Relaxed crystal structures

ScVN2 (P63/mmc), relaxed in r2SCAN+rVV10:
{"group": "P6_3/mmc", "cell": {"a": 2.954, "c": 10.186}, "sites": [["Sc", "2a", 0, 0, 0], ["V", "2d", "1/3", "2/3", 0.75], ["N", "4f", "1/3", "2/3", 0.1305]]}

ScBrO2 (R-3m), relaxed in r2SCAN:
{"group": "R-3m", "cell": {"a": 3.373, "c": 18.077}, "sites": [["Br", "3a", 0, 0, 0], ["Sc", "3b", 0, 0, 0.5], ["O", "6c", 0, 0, 0.115]]}

ScFe2P (Fm-3m), relaxed in r2SCAN+rVV10:
{"group": "Fm-3m", "cell": {"a": 5.685}, "sites": [["Sc", "4a", 0, 0, 0], ["P", "4b", 0.5, 0.5, 0.5], ["Fe", "8c", 0.25, 0.25, 0.25]]}
